Relaxed point defects in Ca12Al14O33 (P1)

Each is one defect in a periodic cell, named by the atoms that it adds and removes. Nearby atoms may have rearranged, and its site needn't be the most stable one. Unless it was free, the lattice is the bulk crystal's, which may come from another functional.

O in place of one Ca atom (Al14Ca11O34, charge -1, atomic moments summing to 0.8 μB), loosely relaxed in r2SCAN:
59
Lattice="-10.3686 0.0016 0.0094 -3.4286 -4.8607 -8.4973 -3.4299 -4.909 8.4727" pbc="T T T"
Al -11.23 -5.401 -6.293
Al -6.104 -4.898 -6.074
O -11.78 -3.84 -5.898
O -9.655 -5.785 -5.559
O -4.523 -5.397 -5.432
Ca -3.512 -3.241 -5.319
O -7.086 -4.88 -4.609
Ca -7.025 -2.49 -4.268
Al -8.768 -5.099 -4.218
O -9.237 -3.446 -3.863
O -14.209 -7.491 -3.73
O -4.978 -3.185 -3.303
Ca -5.341 -5.596 -3.118
O -9.159 -6.188 -2.926
O -6.636 -7.337 -2.817
Al -9.556 -2.464 -2.424
O -7.995 -1.667 -2.226
O -11.708 -7.561 -2.128
Al -8.208 -7.566 -2.137
Al -13.445 -7.495 -2.121
O -2.834 -1.667 -1.998
Al -4.398 -2.451 -1.851
O -14.214 -8.892 -1.454
O -14.099 -6.003 -1.477
Ca -10.633 -5.652 -1.191
O -5.383 -1.167 -1.131
O -7.16 -9.066 -1.016
O -10.127 -3.3 -1.024
Al -7.088 -0.757 -1.031
O -9.141 -7.329 -0.609
O -4.132 -3.453 -0.426
Al -3.621 -5.086 -0.029
Ca -1.781 -2.429 -0.031
O -12.287 -4.95 0.382
O -7.53 -1.231 0.59
Al -8.797 -6.865 1.024
Ca -8.74 -3.267 0.955
O -3.323 -0.922 1.092
O -9.725 -5.392 1.205
Ca -5.291 -2.136 1.152
O -7.152 -6.591 1.399
O -4.452 -5.552 1.411
Al -11.29 -4.874 1.833
O -11.02 -3.126 1.937
Al -6.068 -5.412 2.064
O -6.703 -3.79 2.074
O -9.334 -8.065 2.18
O -8.825 -1.819 2.891
Ca -13.919 -6.944 3.06
Al -10.532 -2.01 3.177
O -11.831 -5.694 3.258
O -5.818 -6.131 3.671
Ca -7.155 -2.799 4.278
O -14.018 -6.126 5.338
Al -5.342 -5.705 5.283
Ca -12.372 -4.344 5.326
O -5.72 -4.034 5.589
Ca -7.024 -4.436 7.586
O -4.568 -5.032 8.113

O in place of one Al atom (Al13Ca12O34, charge +1, atomic moments summing to 1.7 μB), loosely relaxed in r2SCAN:
59
Lattice="-10.3686 0.0016 0.0094 -3.4286 -4.8607 -8.4973 -3.4299 -4.909 8.4727" pbc="T T T"
Al -11.305 -5.436 -6.35
O -11.877 -3.803 -6.345
Al -6.156 -4.851 -6.043
O -9.716 -5.732 -5.6
O -12.322 -6.52 -5.418
O -4.625 -5.375 -5.316
Ca -3.579 -3.327 -5.234
O -7.138 -4.92 -4.561
Al -8.848 -5.047 -4.252
Ca -6.935 -2.575 -4.157
O -9.282 -3.385 -3.966
O -14.367 -7.54 -3.719
O -4.918 -3.291 -3.171
Ca -5.415 -5.606 -3.075
O -9.176 -6.095 -2.897
Al -9.643 -2.435 -2.513
O -8.081 -1.58 -2.345
O -11.77 -7.578 -2.178
Al -13.496 -7.536 -2.159
Al -8.33 -7.482 -2.168
O -6.601 -7.375 -2.166
O -2.878 -1.464 -1.981
Al -4.294 -2.489 -1.768
O -14.266 -8.913 -1.353
O -14.22 -6.142 -1.338
O -10.284 -3.292 -1.17
Ca -10.649 -5.602 -1.124
O -5.461 -1.319 -1.098
Al -7.153 -0.853 -1.041
O -9.099 -7.677 -0.595
O -3.811 -3.453 -0.345
Ca -5.635 -7.946 -0.02
Ca -1.571 -1.983 -0.025
Al -3.635 -5.136 0.05
O -12.383 -5.843 0.614
O -7.633 -1.317 0.562
O -9.533 -5.423 0.829
Ca -8.953 -3.312 0.932
Al -8.801 -6.965 0.977
O -3.38 -0.737 1.047
Ca -5.299 -2.16 1.18
O -7.101 -6.747 1.303
O -4.625 -5.613 1.368
O -11.701 -5.244 1.796
O -10.991 -2.855 1.757
Al -6.217 -5.431 2.086
O -6.805 -3.808 2.109
O -9.308 -8.002 2.307
O -11.939 -5.942 2.902
Ca -14.064 -7.059 2.977
Al -10.613 -1.99 3.171
O -5.946 -6.209 3.663
Ca -7.218 -2.758 4.221
O -14.056 -6.086 5.175
Al -5.383 -5.647 5.21
Ca -12.523 -4.336 5.423
O -5.597 -3.94 5.393
Ca -7.267 -4.429 7.533
O -3.519 -5.001 8.079

O in place of one Al atom (Al13Ca12O34, charge +3), loosely relaxed in r2SCAN:
59
Lattice="-10.3686 0.0016 0.0094 -3.4286 -4.8607 -8.4973 -3.4299 -4.909 8.4727" pbc="T T T"
Al -11.314 -5.489 -6.372
O -11.933 -3.876 -6.351
Al -6.203 -4.866 -6.05
O -9.777 -5.771 -5.51
O -4.636 -5.47 -5.442
Ca -3.576 -3.359 -5.22
O -7.133 -4.961 -4.538
Al -8.839 -5.09 -4.199
Ca -6.903 -2.642 -4.073
O -9.298 -3.424 -3.886
O -14.266 -7.534 -3.697
O -4.883 -3.345 -3.175
Ca -5.37 -5.637 -3.08
O -9.127 -6.141 -2.812
Al -9.614 -2.384 -2.482
O -8.053 -1.538 -2.362
Al -8.232 -7.537 -2.249
O -6.514 -7.438 -2.234
Al -13.441 -7.521 -2.103
O -11.708 -7.545 -2.124
O -2.845 -1.52 -1.97
Al -4.298 -2.502 -1.778
O -14.098 -6.06 -1.359
O -14.277 -8.878 -1.323
Ca -10.776 -5.417 -1.331
O -5.442 -1.291 -1.166
O -10.284 -3.123 -1.08
Al -7.121 -0.821 -1.055
O -8.735 -7.993 -0.511
O -3.869 -3.41 -0.295
O -7.821 -9.151 -0.211
Ca -5.644 -7.879 0.001
Ca -1.722 -1.999 0.019
Al -3.669 -5.089 0.059
O -9.526 -5.572 0.503
O -7.602 -1.347 0.535
O -12.277 -5.409 0.588
Ca -8.882 -3.401 0.896
Al -8.772 -7.011 1.029
O -3.456 -0.742 1.051
Ca -5.335 -2.141 1.186
O -4.618 -5.766 1.309
O -7.118 -6.743 1.395
O -11.523 -5.151 1.779
O -11.093 -3.07 1.811
Al -6.163 -5.463 2.119
O -6.765 -3.849 2.097
O -9.377 -8.005 2.326
O -12.092 -5.666 2.87
O -8.919 -1.82 2.906
Ca -14.085 -7.131 3.015
Al -10.611 -2.068 3.181
O -5.863 -6.255 3.677
Ca -7.241 -2.834 4.207
O -14.009 -6.026 5.222
Al -5.354 -5.671 5.232
Ca -12.395 -4.332 5.269
O -5.64 -3.97 5.428
Ca -7.256 -4.469 7.503

O in place of one Al atom (Al13Ca12O34, charge -1), loosely relaxed in r2SCAN:
59
Lattice="-10.3686 0.0016 0.0094 -3.4286 -4.8607 -8.4973 -3.4299 -4.909 8.4727" pbc="T T T"
Al -11.276 -5.442 -6.317
O -11.9 -3.828 -6.303
Al -6.136 -4.864 -6.028
O -9.64 -5.667 -5.697
O -12.236 -6.517 -5.321
O -4.595 -5.352 -5.277
Ca -3.597 -3.298 -5.197
O -7.14 -4.934 -4.576
Ca -7.022 -2.488 -4.288
Al -8.859 -5.049 -4.25
O -9.232 -3.349 -4.036
O -14.365 -7.581 -3.775
O -5.004 -3.259 -3.192
Ca -5.471 -5.616 -3.062
O -9.392 -6.013 -2.956
Al -9.608 -2.472 -2.552
O -8.07 -1.583 -2.362
O -11.797 -7.726 -2.198
Al -13.503 -7.564 -2.212
O -6.564 -7.368 -2.195
O -2.899 -1.597 -1.996
Al -4.364 -2.532 -1.759
Al -8.019 -8.185 -1.675
O -14.133 -6.108 -1.451
O -14.297 -8.915 -1.375
O -10.198 -3.264 -1.158
Ca -10.542 -5.644 -1.066
O -5.479 -1.309 -1.087
Al -7.17 -0.847 -1.049
O -9.241 -7.639 -0.526
O -4.017 -3.529 -0.344
Ca -1.375 -1.745 -0.123
Ca -15.977 -8.01 0.016
Al -13.993 -5.184 0.018
O -7.668 -1.281 0.56
O -12.382 -5.712 0.657
O -9.45 -5.38 0.901
Ca -8.899 -3.323 0.939
Al -8.822 -6.938 1.017
O -3.316 -0.752 1.04
O -4.673 -5.8 1.235
Ca -5.256 -2.15 1.178
O -7.106 -6.817 1.329
O -10.865 -2.633 1.658
O -12.087 -4.928 1.912
Al -6.205 -5.465 2.031
O -6.676 -3.805 2.087
O -9.295 -8.021 2.324
Ca -14.01 -7.022 2.945
O -12.05 -5.807 3.071
Al -10.544 -1.951 3.172
O -5.943 -6.187 3.636
Ca -7.084 -2.712 4.368
O -14.091 -6.169 5.18
Al -5.405 -5.735 5.221
Ca -12.508 -4.38 5.306
O -5.606 -4.052 5.556
Ca -7.282 -4.46 7.513
O -3.795 -4.647 7.729

O in place of one Al atom (Al13Ca12O34, charge -3), loosely relaxed in r2SCAN:
59
Lattice="-10.3686 0.0016 0.0094 -3.4286 -4.8607 -8.4973 -3.4299 -4.909 8.4727" pbc="T T T"
O -11.771 -3.755 -6.394
Al -11.204 -5.391 -6.317
Al -6.087 -4.963 -6.059
O -9.581 -5.707 -5.694
O -4.539 -5.378 -5.291
Ca -3.518 -3.321 -5.293
O -12.179 -6.346 -5.211
O -7.096 -4.955 -4.615
Al -8.794 -5.127 -4.236
O -9.207 -3.44 -4.026
O -14.257 -7.567 -3.759
O -5.003 -3.09 -3.422
Ca -5.416 -5.538 -3.083
O -9.325 -6.144 -2.962
Al -9.503 -2.564 -2.522
O -6.648 -7.187 -2.405
O -7.951 -1.763 -2.282
Al -13.518 -7.609 -2.165
O -11.799 -7.716 -2.077
O -2.917 -1.726 -1.952
Al -4.517 -2.47 -1.887
Al -8.041 -8.039 -1.817
O -14.329 -8.969 -1.386
O -14.393 -6.307 -1.375
O -9.973 -3.403 -1.122
O -5.435 -1.148 -1.139
Ca -10.607 -5.649 -1.045
Al -7.157 -0.866 -1.034
O -9.208 -7.591 -0.56
O -4.709 -3.654 -0.619
O -12.472 -4.661 -0.254
Al -3.744 -5.068 -0.184
Ca -5.55 -7.861 -0.092
Ca -11.89 -2.503 -0.066
O -7.569 -1.338 0.598
Ca -8.796 -3.44 0.9
Al -8.801 -6.948 1.002
O -9.57 -5.453 1.021
Ca -5.301 -2.206 1.148
O -3.271 -0.949 1.053
O -4.589 -5.729 1.212
O -7.085 -6.753 1.333
O -10.647 -2.657 1.683
Al -6.1 -5.471 2.07
O -9.277 -8.131 2.205
O -6.684 -3.844 2.168
Ca -13.853 -6.807 3.004
O -12.964 -4.72 3.137
Al -10.451 -1.954 3.199
O -11.897 -5.698 3.494
O -5.852 -6.227 3.661
Ca -10.482 -7.333 4.072
Ca -7.128 -2.754 4.395
O -14.101 -6.329 5.339
Al -5.379 -5.83 5.3
Ca -12.586 -4.38 5.339
O -5.68 -4.14 5.586
O -3.659 -4.432 7.533
Ca -7.13 -4.52 7.554

O in place of one Al atom (Al13Ca12O34, charge -5), relaxed in r2SCAN:
59
Lattice="-10.3686 0.0016 0.0094 -3.4286 -4.8607 -8.4973 -3.4299 -4.909 8.4727" pbc="T T T"
O -11.919 -3.751 -6.502
Al -11.207 -5.351 -6.42
Al -6.156 -4.777 -6.157
O -9.496 -5.144 -6.049
O -4.586 -5.344 -5.676
Ca -3.573 -3.419 -5.368
O -11.924 -6.328 -5.219
O -7.129 -5.138 -4.739
Al -8.838 -5.004 -4.426
O -9.212 -3.354 -4.002
O -14.432 -7.613 -3.652
Ca -5.374 -5.764 -3.433
O -4.86 -3.312 -3.314
O -9.47 -6.062 -3.238
Al -9.575 -2.446 -2.569
O -8.068 -1.529 -2.364
O -6.644 -7.453 -2.337
Al -13.584 -7.547 -2.141
O -11.866 -7.49 -2.016
O -2.824 -1.742 -1.93
Al -4.374 -2.564 -1.832
Al -8.041 -8.197 -1.637
O -14.512 -6.195 -1.438
Ca -10.593 -5.573 -1.349
O -10.378 -3.235 -1.292
O -14.273 -8.91 -1.237
O -5.475 -1.283 -1.24
Al -7.172 -0.856 -1.033
O -7.293 -9.375 -0.552
O -9.208 -7.366 -0.577
O -4.292 -3.565 -0.401
Ca -5.604 -7.788 -0.081
Al -3.743 -5.182 -0.1
Ca -1.324 -1.712 0.028
O -12.445 -5.522 0.176
O -7.586 -1.365 0.55
O -3.36 -0.579 0.857
Al -8.912 -6.734 1.035
O -9.919 -5.341 1.128
Ca -5.246 -2.039 1.165
O -7.2 -6.459 1.284
O -4.6 -5.846 1.267
Al -11.578 -4.933 1.558
O -11.745 -3.227 1.636
Al -6.071 -5.4 2.157
O -9.344 -7.904 2.27
O -6.115 -3.706 2.403
Ca -13.851 -7.07 2.933
Ca -9.943 -3.048 2.955
O -11.983 -5.648 3.114
O -5.831 -6.329 3.656
O -8.825 -4.739 4.103
Ca -9.976 -6.601 4.16
Ca -7.217 -2.989 4.369
Ca -12.455 -4.394 5.147
O -14.058 -6.098 5.202
Al -5.408 -5.83 5.265
O -5.708 -4.175 5.738
Ca -7.368 -4.397 7.421

O in place of one Al atom (Al13Ca12O34, charge +2, atomic moments summing to 0.9 μB), loosely relaxed in r2SCAN:
59
Lattice="-10.3686 0.0016 0.0094 -3.4286 -4.8607 -8.4973 -3.4299 -4.909 8.4727" pbc="T T T"
Al -11.307 -5.472 -6.362
O -11.916 -3.853 -6.371
Al -6.191 -4.844 -6.04
O -12.324 -6.593 -5.489
O -9.747 -5.757 -5.539
O -4.636 -5.409 -5.38
Ca -3.575 -3.342 -5.219
O -7.136 -4.927 -4.531
Al -8.842 -5.083 -4.203
Ca -6.937 -2.604 -4.123
O -9.32 -3.425 -3.893
O -14.273 -7.522 -3.713
O -4.907 -3.304 -3.169
Ca -5.36 -5.614 -3.081
O -9.144 -6.153 -2.836
Al -9.629 -2.389 -2.489
O -8.057 -1.558 -2.356
Al -8.231 -7.533 -2.25
O -6.512 -7.436 -2.268
O -11.719 -7.583 -2.121
Al -13.451 -7.528 -2.123
O -2.86 -1.502 -1.967
Al -4.3 -2.497 -1.761
O -14.094 -6.065 -1.369
O -14.289 -8.89 -1.344
Ca -10.791 -5.429 -1.292
O -10.319 -3.134 -1.108
O -5.448 -1.295 -1.124
Al -7.135 -0.83 -1.047
O -8.691 -8.026 -0.516
O -3.842 -3.429 -0.299
O -7.776 -9.21 -0.235
Ca -5.663 -7.898 -0.017
Ca -1.687 -1.978 0.041
Al -3.628 -5.113 0.066
O -9.442 -5.566 0.395
O -7.631 -1.344 0.544
O -12.311 -5.638 0.633
Ca -8.942 -3.423 0.893
Al -8.757 -6.99 0.993
O -3.453 -0.741 1.074
Ca -5.331 -2.155 1.187
O -4.636 -5.738 1.301
O -7.103 -6.765 1.407
O -11.571 -5.254 1.823
O -11.027 -2.96 1.78
Al -6.174 -5.457 2.115
O -6.78 -3.844 2.118
O -9.38 -7.985 2.296
Ca -14.08 -7.108 3
O -12.108 -5.756 2.966
Al -10.605 -2.019 3.159
O -5.862 -6.241 3.679
Ca -7.247 -2.811 4.221
O -14.016 -6.02 5.23
Al -5.357 -5.664 5.238
Ca -12.382 -4.338 5.209
O -5.638 -3.963 5.42
Ca -7.248 -4.467 7.527

O in place of one Al atom (Al13Ca12O34, charge -2, atomic moments summing to 0.9 μB), loosely relaxed in r2SCAN:
59
Lattice="-10.3686 0.0016 0.0094 -3.4286 -4.8607 -8.4973 -3.4299 -4.909 8.4727" pbc="T T T"
O -11.78 -3.783 -6.379
Al -11.211 -5.418 -6.312
Al -6.082 -4.959 -6.071
O -9.618 -5.758 -5.608
O -12.204 -6.428 -5.281
O -4.531 -5.372 -5.306
Ca -3.531 -3.31 -5.289
O -7.084 -4.95 -4.614
Ca -7.016 -2.503 -4.354
Al -8.761 -5.179 -4.19
O -9.228 -3.504 -3.954
O -14.275 -7.569 -3.753
O -4.981 -3.11 -3.389
Ca -5.348 -5.504 -3.103
O -9.161 -6.284 -2.907
O -6.627 -7.136 -2.5
Al -9.519 -2.553 -2.496
O -7.978 -1.708 -2.309
Al -13.515 -7.596 -2.165
O -11.795 -7.679 -2.104
Al -8.183 -7.77 -1.994
Al -4.486 -2.459 -1.869
O -2.888 -1.714 -1.949
O -14.33 -8.949 -1.369
O -14.401 -6.296 -1.371
O -5.432 -1.144 -1.156
O -7.076 -9.055 -1.142
O -10.007 -3.38 -1.095
Ca -10.607 -5.646 -1
Al -7.148 -0.852 -1.043
O -9.229 -7.571 -0.556
O -4.619 -3.621 -0.57
Al -3.735 -5.088 -0.155
O -12.45 -4.75 -0.168
Ca -5.527 -7.791 -0.07
Ca -11.983 -2.589 -0.041
O -7.553 -1.329 0.593
Ca -8.836 -3.412 0.945
Al -8.802 -6.944 1.008
O -9.556 -5.44 1.042
O -3.283 -0.937 1.047
O -4.586 -5.759 1.231
Ca -5.312 -2.192 1.153
O -7.084 -6.753 1.338
O -10.749 -2.708 1.7
Al -6.106 -5.47 2.078
O -9.269 -8.124 2.22
O -6.68 -3.844 2.17
Ca -13.911 -6.919 3.006
O -12.869 -4.817 3.158
Al -10.489 -1.977 3.19
O -11.874 -5.799 3.322
O -5.83 -6.238 3.661
Ca -7.159 -2.788 4.344
O -14.077 -6.293 5.323
Al -5.37 -5.805 5.297
Ca -12.612 -4.329 5.42
O -5.712 -4.122 5.544
Ca -7.128 -4.497 7.534

O in place of one Al atom (Al13Ca12O34, charge -4, atomic moments summing to 0.8 μB), loosely relaxed in r2SCAN:
59
Lattice="-10.3686 0.0016 0.0094 -3.4286 -4.8607 -8.4973 -3.4299 -4.909 8.4727" pbc="T T T"
Al -11.155 -5.283 -6.4
Al -6.086 -4.867 -6.154
O -9.438 -5.118 -6.056
O -4.519 -5.415 -5.603
Ca -3.541 -3.425 -5.326
O -11.882 -6.152 -5.118
O -7.072 -5.177 -4.737
Al -8.775 -4.986 -4.435
O -9.011 -3.289 -4.048
O -14.403 -7.653 -3.599
Ca -5.394 -5.762 -3.33
O -4.939 -3.302 -3.306
O -9.44 -6.006 -3.234
Al -9.566 -2.466 -2.604
O -6.634 -7.453 -2.314
O -8.091 -1.517 -2.325
Al -13.569 -7.558 -2.08
O -11.846 -7.56 -2.046
O -2.877 -1.708 -1.984
Al -4.411 -2.555 -1.836
Al -8.036 -8.226 -1.658
O -14.483 -6.195 -1.402
O -10.404 -3.299 -1.383
Ca -10.581 -5.609 -1.328
O -14.272 -8.911 -1.189
O -5.491 -1.276 -1.208
Al -7.191 -0.856 -0.987
O -9.203 -7.423 -0.583
O -4.239 -3.554 -0.411
Ca -5.615 -7.792 -0.077
Al -3.696 -5.169 -0.075
Ca -1.37 -1.801 -0.129
O -12.41 -5.561 0.22
O -7.607 -1.357 0.602
O -3.3 -0.659 0.869
Al -8.888 -6.804 1.026
O -9.886 -5.419 1.156
Ca -5.244 -2.063 1.171
O -7.187 -6.49 1.268
O -4.586 -5.785 1.291
Al -11.513 -4.933 1.587
O -11.735 -3.23 1.558
O -15.318 -8.605 1.971
Al -6.086 -5.391 2.128
O -9.289 -7.989 2.265
O -6.232 -3.704 2.397
Ca -13.824 -7.041 2.896
Ca -10.17 -2.525 2.916
O -11.985 -5.641 3.128
O -5.921 -6.295 3.646
O -9.052 -4.644 4.011
Ca -10.242 -6.884 4.122
Ca -7.203 -2.867 4.369
O -14.078 -6.151 5.147
Al -5.418 -5.814 5.228
Ca -12.459 -4.412 5.18
O -5.706 -4.155 5.685
Ca -7.323 -4.426 7.467
O -3.867 -4.585 7.882

Ca in place of one O atom (Al14Ca13O32, charge +2), loosely relaxed in r2SCAN:
59
Lattice="-10.3686 0.0016 0.0094 -3.4286 -4.8607 -8.4973 -3.4299 -4.909 8.4727" pbc="T T T"
O -12.104 -3.976 -6.513
Al -11.268 -5.488 -6.355
Al -6.136 -4.912 -6.138
O -9.72 -5.681 -5.6
O -4.49 -5.459 -5.626
Ca -3.629 -3.221 -5.24
O -7.145 -4.956 -4.694
Ca -7.145 -2.494 -4.291
Al -8.808 -5.148 -4.175
O -14.338 -7.567 -3.753
O -9.358 -3.517 -3.755
O -5.055 -3.205 -3.342
Ca -5.375 -5.526 -3.202
O -9.148 -6.321 -2.947
Al -9.767 -2.335 -2.461
O -6.557 -7.113 -2.361
O -8.18 -1.481 -2.38
Al -13.49 -7.557 -2.198
O -11.765 -7.635 -2.232
Al -8.139 -7.776 -1.991
O -2.902 -1.689 -2.04
Al -4.477 -2.471 -1.897
O -14.235 -6.127 -1.49
O -14.324 -8.849 -1.337
Ca -10.65 -5.806 -1.281
O -5.487 -1.203 -1.178
Al -7.182 -0.786 -1.12
O -7.167 -9.131 -1
O -10.142 -2.839 -0.813
O -9.252 -7.479 -0.587
O -4.221 -3.504 -0.463
Ca -5.596 -7.541 -0.235
Al -3.666 -5.13 -0.111
Ca -2.009 -2.661 -0.101
O -12.334 -4.995 0.253
O -7.691 -1.318 0.492
Ca -10.142 -0.726 0.5
O -3.232 -0.896 0.939
Al -8.868 -6.929 1.012
Ca -8.645 -3.5 0.979
O -9.807 -5.463 1.134
Ca -5.294 -2.085 1.113
O -4.55 -5.836 1.205
O -7.186 -6.568 1.323
Al -11.383 -4.954 1.754
O -11.119 -3.201 1.893
Al -6.036 -5.456 2.087
O -6.581 -3.812 2.092
O -9.289 -8.081 2.242
O -8.887 -1.895 2.816
Ca -13.929 -7.153 2.925
O -12.008 -5.831 3.109
Al -10.592 -2.139 3.159
O -5.69 -6.268 3.63
Ca -7.059 -2.877 4.258
Al -5.175 -5.871 5.296
Ca -12.576 -4.281 5.344
O -5.556 -4.149 5.488
Ca -7.11 -4.505 7.415

Ca in place of one O atom (Al14Ca13O32, charge +4), loosely relaxed in r2SCAN:
59
Lattice="-10.3686 0.0016 0.0094 -3.4286 -4.8607 -8.4973 -3.4299 -4.909 8.4727" pbc="T T T"
O -11.96 -3.834 -6.585
Al -11.305 -5.424 -6.378
Al -6.176 -4.918 -6.088
O -9.861 -5.775 -5.401
O -4.609 -5.444 -5.445
Ca -3.561 -3.31 -5.194
O -7.214 -4.935 -4.659
Al -8.891 -4.915 -4.229
O -9.377 -3.202 -4.098
O -14.249 -7.564 -3.757
O -4.999 -3.199 -3.333
Ca -5.515 -5.535 -3.121
O -9.059 -5.027 -2.456
Al -9.259 -3.218 -2.317
O -6.537 -7.351 -2.239
O -8.099 -1.839 -2.174
Al -13.58 -7.587 -2.13
Al -8.04 -8.136 -2.046
O -11.851 -7.588 -2.045
O -2.877 -1.584 -1.985
Al -4.418 -2.447 -1.898
O -14.355 -6.197 -1.378
O -5.402 -1.173 -1.176
Ca -10.685 -5.823 -1.12
Al -7.07 -0.878 -1.117
O -10.226 -2.988 -0.88
O -8.904 -7.728 -0.554
O -4.186 -3.462 -0.465
Ca -9.769 -0.864 -0.456
Ca -5.53 -7.419 -0.085
Al -3.685 -5.082 -0.101
Ca -2.031 -2.612 -0.001
O -12.366 -5.017 0.318
O -7.609 -1.333 0.514
Al -8.783 -6.98 1.034
O -3.315 -0.907 1.011
O -9.805 -5.553 1.072
Ca -8.699 -3.506 1.064
O -4.618 -5.673 1.235
Ca -5.31 -2.152 1.212
O -7.141 -6.611 1.487
Al -11.339 -4.941 1.754
O -11.064 -3.207 1.896
O -9.315 -8.099 2.236
Al -6.059 -5.41 2.211
O -6.726 -3.818 2.221
Ca -13.874 -7.019 2.772
O -8.97 -1.775 2.767
Al -10.643 -2.063 3.138
O -11.923 -5.7 3.186
O -5.495 -6.177 3.735
Ca -10.47 -7.348 4.114
Ca -7.472 -2.817 4.22
Ca -12.373 -4.381 5.044
Al -5.41 -5.542 5.353
O -5.957 -3.848 5.449
O -3.93 -5.046 6.243
O -11.048 -4.137 7.078
Ca -7.243 -4.446 7.569

Ca in place of one O atom (Al14Ca13O32, charge -2), loosely relaxed in r2SCAN:
59
Lattice="-10.3686 0.0016 0.0094 -3.4286 -4.8607 -8.4973 -3.4299 -4.909 8.4727" pbc="T T T"
Al -11.238 -5.418 -6.402
O -11.773 -3.776 -6.348
Al -6.157 -4.808 -6.098
O -9.655 -5.721 -5.697
O -4.576 -5.437 -5.634
Ca -3.438 -3.443 -5.298
O -7.134 -4.935 -4.633
Al -8.848 -5.06 -4.282
O -9.297 -3.386 -3.985
Ca -7.072 -2.621 -4.041
O -14.405 -7.397 -3.748
O -4.841 -3.326 -3.289
O -9.336 -6 -2.97
Ca -5.624 -5.638 -2.955
Al -9.691 -2.453 -2.523
O -8.18 -1.57 -2.279
Al -13.529 -7.483 -2.196
O -6.552 -7.536 -2.187
O -11.818 -7.368 -2.111
O -2.861 -1.585 -2.017
Al -4.318 -2.556 -1.819
Al -8.036 -8.237 -1.618
O -14.222 -8.895 -1.372
O -14.336 -6.15 -1.368
Ca -10.587 -5.605 -1.237
O -10.268 -3.203 -1.08
O -5.439 -1.346 -1.111
Al -7.113 -0.84 -1.111
O -9.302 -7.488 -0.566
O -3.857 -3.441 -0.36
Ca -1.531 -1.76 -0.053
Ca -5.538 -7.873 -0.049
Al -13.923 -5.123 -0.02
O -12.251 -5.334 0.433
O -7.61 -1.283 0.507
Ca -8.727 -3.291 0.71
Al -8.828 -6.978 0.994
O -3.394 -0.616 0.953
Ca -5.171 -2.118 1.112
O -7.132 -6.742 1.321
O -4.532 -5.8 1.267
O -9.619 -5.423 1.34
Al -6.13 -5.26 1.834
Al -11.28 -4.902 1.808
O -11.002 -3.146 1.835
O -9.271 -7.956 2.388
Ca -13.799 -6.93 2.914
O -8.875 -1.7 2.909
Al -10.581 -2.035 3.129
O -11.782 -5.699 3.261
Ca -8.398 -5.558 3.422
O -6.095 -6.129 3.587
Ca -7.141 -2.603 4.433
O -14.129 -6.14 5.138
Al -5.45 -5.692 5.16
Ca -12.366 -4.419 5.155
O -5.675 -4.032 5.62
Ca -7.396 -4.392 7.343
O -3.977 -4.625 7.977

Ca in place of one O atom (Al14Ca13O32, charge +3, atomic moments summing to 0.3 μB), loosely relaxed in r2SCAN:
59
Lattice="-10.3686 0.0016 0.0094 -3.4286 -4.8607 -8.4973 -3.4299 -4.909 8.4727" pbc="T T T"
O -12.232 -3.975 -6.783
Al -11.358 -5.442 -6.465
Al -6.155 -4.913 -6.063
O -9.809 -5.536 -5.679
O -4.627 -5.466 -5.338
Ca -3.616 -3.318 -5.265
O -7.192 -4.882 -4.603
Al -8.895 -5.045 -4.276
Ca -6.997 -2.509 -4.284
O -9.479 -3.46 -3.812
O -14.234 -7.516 -3.677
O -4.983 -3.243 -3.273
Ca -5.456 -5.58 -3.107
O -9.217 -6.19 -3.002
Al -9.558 -2.433 -2.417
O -7.987 -1.608 -2.358
Al -8.345 -7.517 -2.204
O -6.61 -7.521 -2.209
Al -13.535 -7.545 -2.061
O -11.807 -7.565 -2.012
O -2.823 -1.676 -1.938
Al -4.397 -2.464 -1.846
O -14.447 -8.91 -1.326
O -14.347 -6.145 -1.334
Ca -10.68 -5.706 -1.17
O -5.371 -1.14 -1.169
Al -7.046 -0.805 -1.127
O -10.065 -2.889 -0.811
O -9.093 -7.426 -0.6
O -4.207 -3.452 -0.386
Ca -9.817 -0.538 -0.335
Ca -5.557 -7.365 -0.082
Al -3.665 -5.057 -0.025
Ca -1.97 -2.515 0.113
O -12.335 -4.963 0.322
O -7.658 -1.37 0.442
Al -8.826 -6.91 1.04
O -9.812 -5.475 1.134
Ca -8.705 -3.452 1.075
O -3.391 -0.901 1.094
Ca -5.339 -2.099 1.177
O -4.552 -5.716 1.329
O -7.169 -6.503 1.399
Al -11.361 -4.958 1.797
O -11.11 -3.239 2.048
O -9.276 -8.083 2.241
Al -6.06 -5.397 2.216
O -6.651 -3.775 2.262
O -8.901 -1.805 2.855
Ca -13.892 -7.044 2.98
O -11.947 -5.828 3.175
Al -10.597 -2.052 3.203
O -5.661 -6.288 3.712
Ca -7.295 -2.794 4.318
Ca -12.341 -4.366 5.022
Al -5.328 -5.721 5.344
O -13.978 -5.926 5.634
O -5.745 -4.041 5.562
Ca -7.096 -4.455 7.603
